Relaxed structures from a DFT study of these cases:
- tetrakis(tert-butoxo)hafnium adsorbed on Cu2O(100) with 5.6 bridging OH per nm² (a model of copper's native oxide)
- the reaction O-H* + Hf(OtBu)4 → O-Hf(OtBu)3* + tBuOH (Hf(OtBu)4 = tetrakis(tert-butoxo)hafnium) on Cu2O(100) with 5.6 bridging OH per nm² (a model of copper's native oxide)
- the reaction Hf(OtBu)4 → Hf(OtBu)3* + OtBu* (with further changes of bonds; Hf(OtBu)4 = tetrakis(tert-butoxo)hafnium) on Cu2O(100) with 5.6 bridging OH per nm² (a model of copper's native oxide)

They can include metastable forms and reference structures, such as a clean host or a free molecule. Learned potentials proposed many of the starting structures, and made any amorphous part.

A slab (C16Cu64H52HfO44), relaxed in r2SCAN+rVV10 with the first 56 atoms held:
177
Lattice="11.9648 0 0 0 11.9648 0 0 0 32.5" pbc="T T F"
H 2.984 0.804 6.008
H 8.967 0.816 6.012
H 5.975 3.802 6.002
H 11.955 3.81 6.005
H 2.991 6.791 6.003
H 8.97 6.787 6
H -0.001 9.783 6.015
H 5.982 9.79 6.003
O 5.976 2.989 6.521
O 11.957 2.994 6.521
O 2.989 5.976 6.522
O 8.971 5.975 6.521
O 5.98 8.975 6.521
O 11.962 8.967 6.53
O 2.984 11.954 6.526
O 8.966 11.963 6.525
Cu 1.565 0.014 7.71
Cu 4.402 0.014 7.711
Cu 7.549 0.019 7.712
Cu 10.384 0.017 7.71
Cu 1.411 3.013 7.706
Cu 4.558 3.011 7.706
Cu 7.394 3.013 7.707
Cu 10.54 3.014 7.707
Cu 1.57 6.001 7.706
Cu 4.406 5.999 7.708
Cu 7.552 5.999 7.706
Cu 10.388 6.001 7.708
Cu 1.416 8.988 7.714
Cu 4.563 8.997 7.706
Cu 7.397 8.995 7.708
Cu 10.542 8.988 7.713
O 5.975 0.001 8.656
O 2.984 2.988 8.651
O 8.967 2.99 8.653
O 5.98 5.982 8.652
O 11.962 5.983 8.652
O 2.992 8.972 8.655
O 8.968 8.971 8.656
O 11.957 11.963 8.655
Cu 2.983 1.487 9.714
Cu 5.978 1.505 9.71
Cu 8.969 1.488 9.714
Cu 11.958 1.503 9.708
Cu 2.985 4.491 9.708
Cu 5.98 4.481 9.716
Cu 8.97 4.493 9.71
Cu 11.96 4.482 9.714
Cu 2.989 7.469 9.715
Cu 5.978 7.486 9.708
Cu 8.969 7.469 9.718
Cu 11.961 7.485 9.71
Cu 2.986 10.476 9.71
Cu 5.977 10.464 9.718
Cu 8.969 10.476 9.71
Cu 11.958 10.46 9.715
O 8.987 0 10.786
O 6.056 2.991 10.802
O 11.932 2.99 10.786
O 2.986 5.976 10.792
O 8.956 5.976 10.787
O 0.106 8.97 10.786
O 5.842 8.97 10.78
O 2.972 11.962 10.796
Cu 4.482 0.013 11.85
Cu 7.479 0.007 11.836
Cu 1.498 2.983 11.803
Cu 4.534 2.989 11.839
Cu 10.455 6.034 11.845
Cu 7.386 8.976 11.759
Cu 10.539 8.979 11.781
Cu 7.538 2.992 11.917
Cu 10.479 2.987 11.92
Cu 1.5 6.031 11.874
Cu 4.476 5.964 11.872
Cu 7.457 5.974 11.851
Cu 4.407 8.967 11.931
Cu 1.497 11.901 11.896
Cu 10.475 11.909 11.867
Cu 1.524 8.974 11.953
O 8.958 8.998 12.694
O 5.99 0.002 12.908
O 2.999 2.986 12.857
O 5.977 5.979 12.938
O 11.946 6.119 12.913
O 9.018 2.992 13.039
O 11.955 11.818 12.954
O 2.971 8.969 13.087
Cu 0.123 1.505 13.747
Cu 8.882 7.509 13.738
Cu 0.113 4.496 13.754
Cu 8.855 10.474 13.755
Cu 3.148 1.449 13.852
Cu 8.961 1.353 13.893
Cu 6.067 1.578 13.858
Cu 6.059 4.403 13.88
Cu 3.063 4.526 13.858
Cu 8.996 4.634 13.89
Cu 3.101 7.349 13.946
Cu 5.963 7.555 13.886
Cu 5.978 10.39 13.862
Cu 3.172 10.583 13.943
Cu 0.094 7.609 13.975
Cu 0.095 10.309 13.999
O 0.381 3.002 14.794
O 8.852 6.146 14.941
O 8.804 11.826 14.976
O 3.325 0.069 15.076
O 6.086 2.983 15.065
O 3.151 5.902 15.095
O 5.887 8.981 15.063
O 0.317 8.942 15.302
H 4.22 0.095 15.44
H 6.926 2.981 15.542
H 4.013 5.868 15.529
H 1.262 8.926 15.524
H 11.804 2.997 15.591
H 9.583 6.354 15.567
H 6.661 8.981 15.641
H 9.55 11.621 15.584
H 0.819 0.53 15.83
H 10.471 1.522 15.99
H 0.454 5.198 16.083
H 10.059 4.395 16.381
O 10.836 10.914 16.661
O 10.744 7.071 16.765
H 2.862 7.966 16.823
H 2.952 9.75 16.777
C 0.803 0.338 16.907
H 7.946 10.329 16.923
C 10.485 1.316 17.065
H 7.908 7.73 17.098
H 1.422 11.424 17.084
C 0.455 5.416 17.155
H 1.217 6.178 17.319
Hf 11.158 8.995 17.312
C 11.342 0.095 17.378
H 1.265 1.196 17.405
H 9.452 1.176 17.393
C 9.99 4.843 17.378
C 3.1 8.864 17.404
H 8.989 5.26 17.49
H 10.896 2.183 17.583
C 11.05 5.923 17.587
H 0.747 4.509 17.694
H 4.164 8.821 17.65
C 7.703 10.362 17.989
H 10.116 4.054 18.119
C 7.623 7.869 18.145
H 6.617 10.42 18.098
H 6.533 7.916 18.21
O 0.868 8.975 18.251
H 8.14 11.279 18.388
O 9.66 9.08 18.54
H 7.96 6.988 18.694
C 2.237 8.933 18.661
C 8.257 9.138 18.719
H 2.421 11.09 18.878
C 11.294 11.842 18.894
H 2.253 6.784 18.991
C 11.057 6.28 19.078
H 11.89 10.983 19.202
H 10.269 11.685 19.229
H 11.757 7.086 19.299
H 11.699 0.756 19.403
H 10.066 6.585 19.411
C 2.463 7.704 19.536
C 2.56 10.187 19.47
H 11.369 5.408 19.659
H 3.599 10.153 19.803
H 3.502 7.673 19.87
C 7.977 9.241 20.215
H 1.821 7.742 20.417
H 6.903 9.277 20.412
H 1.919 10.244 20.351
H 8.437 10.144 20.621
H 8.398 8.378 20.735

A slab (Cu64H16O40), relaxed in r2SCAN+rVV10 with the first 56 atoms held:
120
Lattice="11.9648 0 0 0 11.9648 0 0 0 32.5" pbc="T T F"
H 2.984 0.804 6.008
H 8.967 0.816 6.012
H 5.975 3.802 6.002
H 11.955 3.81 6.005
H 2.991 6.791 6.003
H 8.97 6.787 6
H -0.001 9.783 6.015
H 5.982 9.79 6.003
O 5.976 2.989 6.521
O 11.957 2.994 6.521
O 2.989 5.976 6.522
O 8.971 5.975 6.521
O 5.98 8.975 6.521
O 11.962 8.967 6.53
O 2.984 11.954 6.526
O 8.966 11.963 6.525
Cu 1.565 0.014 7.71
Cu 4.402 0.014 7.711
Cu 7.549 0.019 7.712
Cu 10.384 0.017 7.71
Cu 1.411 3.013 7.706
Cu 4.558 3.011 7.706
Cu 7.394 3.013 7.707
Cu 10.54 3.014 7.707
Cu 1.57 6.001 7.706
Cu 4.406 5.999 7.708
Cu 7.552 5.999 7.706
Cu 10.388 6.001 7.708
Cu 1.416 8.988 7.714
Cu 4.563 8.997 7.706
Cu 7.397 8.995 7.708
Cu 10.542 8.988 7.713
O 5.975 0.001 8.656
O 2.984 2.988 8.651
O 8.967 2.99 8.653
O 5.98 5.982 8.652
O 11.962 5.983 8.652
O 2.992 8.972 8.655
O 8.968 8.971 8.656
O 11.957 11.963 8.655
Cu 2.983 1.487 9.714
Cu 5.978 1.505 9.71
Cu 8.969 1.488 9.714
Cu 11.958 1.503 9.708
Cu 2.985 4.491 9.708
Cu 5.98 4.481 9.716
Cu 8.97 4.493 9.71
Cu 11.96 4.482 9.714
Cu 2.989 7.469 9.715
Cu 5.978 7.486 9.708
Cu 8.969 7.469 9.718
Cu 11.961 7.485 9.71
Cu 2.986 10.476 9.71
Cu 5.977 10.464 9.718
Cu 8.969 10.476 9.71
Cu 11.958 10.46 9.715
O 0.002 2.99 10.786
O 5.981 2.99 10.791
O 2.987 5.977 10.789
O 8.974 5.978 10.792
O 5.983 8.971 10.791
O 11.95 8.97 10.793
O 2.985 11.962 10.792
O 8.973 11.962 10.79
Cu 4.485 0.004 11.856
Cu 1.493 2.986 11.861
Cu 4.493 2.985 11.869
Cu 7.478 2.987 11.86
Cu 10.48 2.986 11.864
Cu 1.501 5.977 11.87
Cu 4.486 5.971 11.855
Cu 7.486 5.976 11.869
Cu 10.467 5.98 11.866
Cu 1.477 8.968 11.866
Cu 4.482 8.968 11.855
Cu 7.468 8.967 11.875
Cu 10.462 8.966 11.876
Cu 1.498 11.957 11.871
Cu 7.485 11.961 11.868
Cu 10.463 11.957 11.867
O 5.982 0.005 12.924
O 2.99 2.983 12.927
O 8.98 2.985 12.921
O 0.003 5.981 12.931
O 5.983 5.971 12.924
O 2.982 8.967 12.923
O 8.964 8.966 12.941
O -0.001 11.956 12.932
Cu 3.008 1.406 13.867
Cu 8.982 1.418 13.874
Cu 0.02 1.565 13.876
Cu 6.008 1.575 13.875
Cu 0.018 4.407 13.875
Cu 6.007 4.401 13.875
Cu 3.011 4.562 13.865
Cu 8.987 4.552 13.874
Cu 3.032 7.397 13.875
Cu 8.969 7.394 13.886
Cu 5.962 7.546 13.869
Cu 0.018 7.552 13.879
Cu 0.014 10.385 13.879
Cu 5.96 10.395 13.869
Cu 3.033 10.537 13.876
Cu 8.968 10.54 13.884
O 5.982 8.97 15.045
O 8.925 0.002 15.055
O 5.98 2.988 15.066
O 11.958 2.986 15.057
O 3.021 5.976 15.06
O 8.932 5.967 15.057
O 11.962 8.968 15.065
O 3.019 11.957 15.062
H 3.849 0.024 15.553
H 0.802 2.987 15.584
H 6.791 2.989 15.59
H 3.85 5.945 15.554
H 9.723 5.975 15.609
H 0.81 8.969 15.586
H 5.172 8.968 15.569
H 9.715 11.96 15.61

A slab (C12Cu64H42HfO43), relaxed in r2SCAN+rVV10 with the first 56 atoms held:
162
Lattice="11.9648 0 0 0 11.9648 0 0 0 32.5" pbc="T T F"
H 2.984 0.804 6.008
H 8.967 0.816 6.012
H 5.975 3.802 6.002
H 11.955 3.81 6.005
H 2.991 6.791 6.003
H 8.97 6.787 6
H -0.001 9.783 6.015
H 5.982 9.79 6.003
O 5.976 2.989 6.521
O 11.957 2.994 6.521
O 2.989 5.976 6.522
O 8.971 5.975 6.521
O 5.98 8.975 6.521
O 11.962 8.967 6.53
O 2.984 11.954 6.526
O 8.966 11.963 6.525
Cu 1.565 0.014 7.71
Cu 4.402 0.014 7.711
Cu 7.549 0.019 7.712
Cu 10.384 0.017 7.71
Cu 1.411 3.013 7.706
Cu 4.558 3.011 7.706
Cu 7.394 3.013 7.707
Cu 10.54 3.014 7.707
Cu 1.57 6.001 7.706
Cu 4.406 5.999 7.708
Cu 7.552 5.999 7.706
Cu 10.388 6.001 7.708
Cu 1.416 8.988 7.714
Cu 4.563 8.997 7.706
Cu 7.397 8.995 7.708
Cu 10.542 8.988 7.713
O 5.975 0.001 8.656
O 2.984 2.988 8.651
O 8.967 2.99 8.653
O 5.98 5.982 8.652
O 11.962 5.983 8.652
O 2.992 8.972 8.655
O 8.968 8.971 8.656
O 11.957 11.963 8.655
Cu 2.983 1.487 9.714
Cu 5.978 1.505 9.71
Cu 8.969 1.488 9.714
Cu 11.958 1.503 9.708
Cu 2.985 4.491 9.708
Cu 5.98 4.481 9.716
Cu 8.97 4.493 9.71
Cu 11.96 4.482 9.714
Cu 2.989 7.469 9.715
Cu 5.978 7.486 9.708
Cu 8.969 7.469 9.718
Cu 11.961 7.485 9.71
Cu 2.986 10.476 9.71
Cu 5.977 10.464 9.718
Cu 8.969 10.476 9.71
Cu 11.958 10.46 9.715
O 0.002 2.99 10.79
O 5.983 2.99 10.796
O 3.054 5.978 10.791
O 8.929 5.978 10.795
O 0.104 8.969 10.782
O 5.983 8.97 10.787
O 2.92 11.961 10.791
O 8.893 11.963 10.785
Cu 1.406 0.019 11.839
Cu 7.385 0.034 11.847
Cu 1.552 5.95 11.847
Cu 10.459 5.962 11.822
Cu 7.518 8.968 11.795
Cu 10.552 8.969 11.808
Cu 4.386 0.018 11.891
Cu 10.387 0.013 11.851
Cu 1.498 3 11.863
Cu 4.502 2.98 11.879
Cu 7.469 2.997 11.879
Cu 10.47 2.992 11.861
Cu 4.515 5.948 11.911
Cu 7.462 5.945 11.914
Cu 1.588 8.955 11.875
Cu 4.537 8.991 11.912
O 9.035 8.983 12.827
O 11.877 0.031 12.917
O 5.889 0.054 12.935
O 3.001 2.992 12.934
O 8.975 3.007 12.934
O 0.021 5.917 12.857
O 5.983 5.907 13.023
O 3.058 8.991 12.993
Cu 8.925 1.41 13.844
Cu 9.085 7.434 13.809
Cu 0.046 7.492 13.797
Cu 6.221 10.431 13.797
Cu 11.933 10.384 13.81
Cu 8.972 10.554 13.788
Cu 2.707 1.438 13.862
Cu 6.014 1.579 13.948
Cu 11.856 1.597 13.887
Cu 11.923 4.385 13.869
Cu 3.004 4.558 13.888
Cu 9.043 4.591 13.861
Cu 3.035 7.396 13.903
Cu 6.227 7.492 13.909
Cu 2.718 10.582 13.85
Cu 6.082 4.36 14.011
O 6.642 8.993 14.879
O 2.337 0.027 14.996
O 9.097 6.039 15.014
O 0.028 8.924 14.957
O 8.848 11.94 14.978
O 11.817 3.006 15.099
O 3.019 5.97 15.084
O 6.014 2.943 15.188
H 9.929 6.029 15.505
H 0.856 8.953 15.455
H 0.662 2.983 15.625
H 3.86 5.946 15.557
H 2.927 0.036 15.759
H 6.765 2.845 15.797
H 6.275 9.136 15.759
H 4.155 10.13 16.021
H 4.526 0.788 16.389
H 9.873 9.049 16.438
H 8.219 4.485 16.736
H 11.654 10.836 16.734
Hf 8.115 0.051 16.781
H 9.78 3.664 16.891
O 6.402 11.08 16.951
C 4.268 10.024 17.106
O 7.888 1.906 17.31
H 4.697 9.038 17.308
C 8.921 4.049 17.448
C 4.548 0.539 17.456
C 9.869 8.876 17.517
H 3.275 10.056 17.563
H 10.558 8.053 17.721
C 5.171 11.125 17.66
H 8.865 8.577 17.827
C 11.664 10.627 17.806
H 3.538 0.592 17.874
H 5.157 1.309 17.933
H 0.464 9.872 18.007
O 9.349 11.163 17.966
H 9.261 4.848 18.113
C 8.261 2.931 18.24
H 6.274 3.773 18.163
C 10.291 10.14 18.262
H 11.929 11.543 18.339
H 10.128 1.979 18.768
C 6.987 3.427 18.915
C 5.451 10.878 19.14
C 9.225 2.345 19.263
H 5.946 9.914 19.273
H 6.523 2.625 19.492
H 6.108 11.658 19.534
H 7.207 4.255 19.591
H 4.527 10.881 19.722
H 8.764 1.507 19.791
C 10.268 9.914 19.769
H 9.513 3.101 19.996
H 10.98 9.137 20.055
H 9.271 9.603 20.087
H 10.527 10.836 20.292

A slab (C12Cu64H42HfO43), relaxed in r2SCAN+rVV10 with the first 56 atoms held:
162
Lattice="11.9648 0 0 0 11.9648 0 0 0 32.5" pbc="T T F"
H 2.984 0.804 6.008
H 8.967 0.816 6.012
H 5.975 3.802 6.002
H 11.955 3.81 6.005
H 2.991 6.791 6.003
H 8.97 6.787 6
H -0.001 9.783 6.015
H 5.982 9.79 6.003
O 5.976 2.989 6.521
O 11.957 2.994 6.521
O 2.989 5.976 6.522
O 8.971 5.975 6.521
O 5.98 8.975 6.521
O 11.962 8.967 6.53
O 2.984 11.954 6.526
O 8.966 11.963 6.525
Cu 1.565 0.014 7.71
Cu 4.402 0.014 7.711
Cu 7.549 0.019 7.712
Cu 10.384 0.017 7.71
Cu 1.411 3.013 7.706
Cu 4.558 3.011 7.706
Cu 7.394 3.013 7.707
Cu 10.54 3.014 7.707
Cu 1.57 6.001 7.706
Cu 4.406 5.999 7.708
Cu 7.552 5.999 7.706
Cu 10.388 6.001 7.708
Cu 1.416 8.988 7.714
Cu 4.563 8.997 7.706
Cu 7.397 8.995 7.708
Cu 10.542 8.988 7.713
O 5.975 0.001 8.656
O 2.984 2.988 8.651
O 8.967 2.99 8.653
O 5.98 5.982 8.652
O 11.962 5.983 8.652
O 2.992 8.972 8.655
O 8.968 8.971 8.656
O 11.957 11.963 8.655
Cu 2.983 1.487 9.714
Cu 5.978 1.505 9.71
Cu 8.969 1.488 9.714
Cu 11.958 1.503 9.708
Cu 2.985 4.491 9.708
Cu 5.98 4.481 9.716
Cu 8.97 4.493 9.71
Cu 11.96 4.482 9.714
Cu 2.989 7.469 9.715
Cu 5.978 7.486 9.708
Cu 8.969 7.469 9.718
Cu 11.961 7.485 9.71
Cu 2.986 10.476 9.71
Cu 5.977 10.464 9.718
Cu 8.969 10.476 9.71
Cu 11.958 10.46 9.715
O 5.972 2.99 10.795
O 11.954 2.989 10.788
O 3.07 5.977 10.795
O 8.942 5.979 10.793
O 0.002 8.97 10.789
O 5.967 8.969 10.789
O 2.908 11.961 10.788
O 9.006 11.963 10.785
Cu 4.425 0.006 11.816
Cu 7.482 0.012 11.804
Cu 1.557 5.967 11.838
Cu 10.463 5.975 11.825
Cu 1.442 0.006 11.9
Cu 10.464 0.007 11.901
Cu 1.481 2.99 11.863
Cu 4.475 2.987 11.863
Cu 7.464 3.008 11.871
Cu 10.47 3.003 11.871
Cu 4.539 5.953 11.917
Cu 7.488 5.955 11.919
Cu 1.494 8.959 11.863
Cu 4.471 8.96 11.856
Cu 7.463 8.963 11.854
Cu 10.477 8.973 11.863
O 5.959 0.02 12.823
O 2.978 2.99 12.931
O 8.968 3.029 12.93
O 0.024 5.961 12.852
O 2.986 8.95 12.936
O 8.968 8.982 12.909
O 11.931 0.013 13
O 6.021 5.918 13.027
Cu 8.897 1.437 13.837
Cu 5.859 1.537 13.846
Cu 0.056 7.512 13.83
Cu 5.872 10.423 13.778
Cu 8.884 10.562 13.835
Cu 2.968 1.412 13.877
Cu 0.023 1.611 13.907
Cu 0.038 4.425 13.857
Cu 3.008 4.559 13.885
Cu 9.063 4.594 13.884
Cu 3.017 7.376 13.883
Cu 9.046 7.43 13.878
Cu 5.99 7.521 13.92
Cu 0.05 10.361 13.869
Cu 2.972 10.535 13.872
Cu 5.952 4.342 13.97
O 8.761 0.015 14.978
O 0.055 8.915 15.029
O 5.785 9.017 14.964
O 5.747 2.89 15.085
O 0.033 3.042 15.084
O 3.006 5.968 15.087
O 9.108 6.019 15.062
O 2.937 11.954 15.062
H 9.954 6.027 15.527
H 0.88 8.912 15.532
H 0.874 3.048 15.56
H 3.842 5.963 15.571
H 3.758 11.95 15.572
H 6.437 9.218 15.654
H 6.435 2.722 15.754
H 11.539 11.582 16.132
H 7.448 4.482 16.583
Hf 8.152 0.107 16.817
H 4.336 9.908 16.839
H 11.8 1.061 17.122
H 9.045 3.939 17.109
O 6.842 10.643 17.112
C 11.869 11.935 17.115
O 7.423 1.878 17.215
H 10.724 9.451 17.187
H 0.952 11.65 17.237
H 6.018 8.102 17.406
C 8.035 4.178 17.453
H 5.376 3.471 17.646
H 4.379 11.458 17.718
C 4.564 10.382 17.796
O 9.643 11.747 17.965
C 7.419 2.971 18.148
H 8.091 5.033 18.131
C 11.027 9.816 18.17
C 6.022 10.133 18.169
C 10.988 11.339 18.206
C 6.305 8.64 18.312
H 0.073 9.451 18.37
C 5.969 3.244 18.533
H 7.369 8.478 18.491
H 3.892 9.979 18.557
H 10.356 9.406 18.928
H 5.534 2.37 19.023
H 9.276 2.379 19.079
H 5.742 8.22 19.148
H 5.909 4.09 19.221
H 6.185 11.937 19.346
C 8.245 2.586 19.369
C 6.379 10.866 19.459
H 11.33 0.988 19.603
C 11.389 11.863 19.58
H 7.436 10.723 19.699
H 7.839 1.691 19.847
H 0.447 11.568 19.819
H 8.245 3.396 20.101
H 5.782 10.504 20.298
H 10.721 11.463 20.345

A slab (C16Cu64H52HfO44), relaxed in r2SCAN+rVV10 with the first 56 atoms held:
177
Lattice="11.9648 0 0 0 11.9648 0 0 0 32.5" pbc="T T F"
H 2.984 0.804 6.008
H 8.967 0.816 6.012
H 5.975 3.802 6.002
H 11.955 3.81 6.005
H 2.991 6.791 6.003
H 8.97 6.787 6
H -0.001 9.783 6.015
H 5.982 9.79 6.003
O 5.976 2.989 6.521
O 11.957 2.994 6.521
O 2.989 5.976 6.522
O 8.971 5.975 6.521
O 5.98 8.975 6.521
O 11.962 8.967 6.53
O 2.984 11.954 6.526
O 8.966 11.963 6.525
Cu 1.565 0.014 7.71
Cu 4.402 0.014 7.711
Cu 7.549 0.019 7.712
Cu 10.384 0.017 7.71
Cu 1.411 3.013 7.706
Cu 4.558 3.011 7.706
Cu 7.394 3.013 7.707
Cu 10.54 3.014 7.707
Cu 1.57 6.001 7.706
Cu 4.406 5.999 7.708
Cu 7.552 5.999 7.706
Cu 10.388 6.001 7.708
Cu 1.416 8.988 7.714
Cu 4.563 8.997 7.706
Cu 7.397 8.995 7.708
Cu 10.542 8.988 7.713
O 5.975 0.001 8.656
O 2.984 2.988 8.651
O 8.967 2.99 8.653
O 5.98 5.982 8.652
O 11.962 5.983 8.652
O 2.992 8.972 8.655
O 8.968 8.971 8.656
O 11.957 11.963 8.655
Cu 2.983 1.487 9.714
Cu 5.978 1.505 9.71
Cu 8.969 1.488 9.714
Cu 11.958 1.503 9.708
Cu 2.985 4.491 9.708
Cu 5.98 4.481 9.716
Cu 8.97 4.493 9.71
Cu 11.96 4.482 9.714
Cu 2.989 7.469 9.715
Cu 5.978 7.486 9.708
Cu 8.969 7.469 9.718
Cu 11.961 7.485 9.71
Cu 2.986 10.476 9.71
Cu 5.977 10.464 9.718
Cu 8.969 10.476 9.71
Cu 11.958 10.46 9.715
O 6.025 2.991 10.782
O 11.948 2.987 10.79
O 2.975 5.981 10.801
O 8.936 5.977 10.797
O 0.02 8.967 10.781
O 5.977 8.97 10.789
O 2.973 11.963 10.787
O 8.983 11.963 10.8
Cu 1.495 2.968 11.833
Cu 4.478 5.99 11.838
Cu 7.492 8.982 11.829
Cu 10.474 8.968 11.818
Cu 1.495 0.014 11.889
Cu 10.472 2.95 11.885
Cu 4.549 3.031 11.861
Cu 7.499 2.96 11.871
Cu 1.492 5.931 11.876
Cu 10.442 5.901 11.851
Cu 7.429 5.975 11.859
Cu 1.511 8.999 11.851
Cu 4.506 8.983 11.888
Cu 4.461 11.961 11.867
Cu 7.473 11.962 11.859
Cu 10.469 11.963 11.892
O 5.963 -0.001 12.923
O 3.023 2.99 12.851
O 11.949 5.78 12.9
O 5.93 5.978 12.944
O 3 9.048 12.923
O 8.992 8.995 12.894
O 0.004 0.005 12.968
O 8.976 2.927 12.96
Cu 3.086 1.409 13.81
Cu 8.951 7.397 13.811
Cu 11.779 7.377 13.775
Cu 6.148 7.57 13.837
Cu 11.808 10.33 13.8
Cu 8.898 1.358 13.915
Cu 6.001 1.564 13.891
Cu 11.745 4.26 13.934
Cu 6.055 4.4 13.877
Cu 8.894 4.529 13.86
Cu 6.129 10.392 13.858
Cu 2.898 10.626 13.885
Cu 8.959 10.557 13.875
Cu 11.735 1.526 13.968
Cu 2.538 7.711 14.095
Cu 2.402 3.829 14.346
O 11.521 8.836 14.868
O 8.865 5.98 15.007
O 6.29 8.975 15.04
O 3.06 0.065 15.069
O 6.008 2.991 15.071
O 8.885 11.927 15.134
O 11.501 2.889 15.227
H 7.186 8.98 15.401
H 8.014 6.007 15.464
H 10.598 2.903 15.577
H 6.801 2.978 15.621
H 0.184 8.78 15.599
H 8.022 11.902 15.569
H 2.338 0.316 15.679
O 2.21 6.896 15.735
H 1.998 5.852 15.806
O 1.776 4.487 15.897
H 4.102 8.852 15.868
H 4.807 6.482 16.051
H 0.793 10.813 16.11
H 11.174 11.576 16.34
H 2.538 9.366 16.547
C 3.415 8.736 16.708
H 8.702 4.155 16.811
C 3.004 7.291 16.898
C 0.065 11.137 16.861
O 1.172 1.279 16.988
C 4.223 6.382 16.973
H 3.924 5.339 17.083
H 10.174 6.186 17.119
Hf 0.902 3.253 17.163
H 11.68 10.258 17.409
H 3.929 9.1 17.601
C 0.716 0.186 17.789
O 11.113 3.821 17.751
H 4.863 6.665 17.813
H 2.705 11.314 17.754
C 8.749 3.95 17.886
H 8.681 2.87 18.043
H 1.206 7.791 17.965
C 2.086 7.158 18.105
C 10.2 5.98 18.192
H 1.763 6.125 18.244
H 10.774 1.071 18.304
H 4.576 3.323 18.38
H 7.892 4.425 18.369
C 10.073 4.479 18.44
C 1.924 11.528 18.485
H 11.146 6.341 18.599
H 9.386 6.527 18.675
C 11.655 0.669 18.812
H 3.856 1.76 18.768
O 1.964 3.587 18.754
H 2.599 7.476 19.014
H 1.653 10.597 18.989
H 2.335 0.248 19.225
C 4.147 2.724 19.187
H 0.111 1.453 19.446
H 3.791 5.405 19.498
H 11.335 11.812 19.456
C 2.931 3.44 19.775
H 4.915 2.56 19.946
C 10.199 4.166 19.928
H 10.096 3.093 20.102
H 11.182 4.48 20.285
C 3.337 4.817 20.293
H 9.434 4.688 20.507
H 2.031 1.644 20.607
H 2.463 5.353 20.667
C 2.322 2.643 20.928
H 4.059 4.719 21.107
H 1.433 3.155 21.303
H 3.036 2.543 21.749
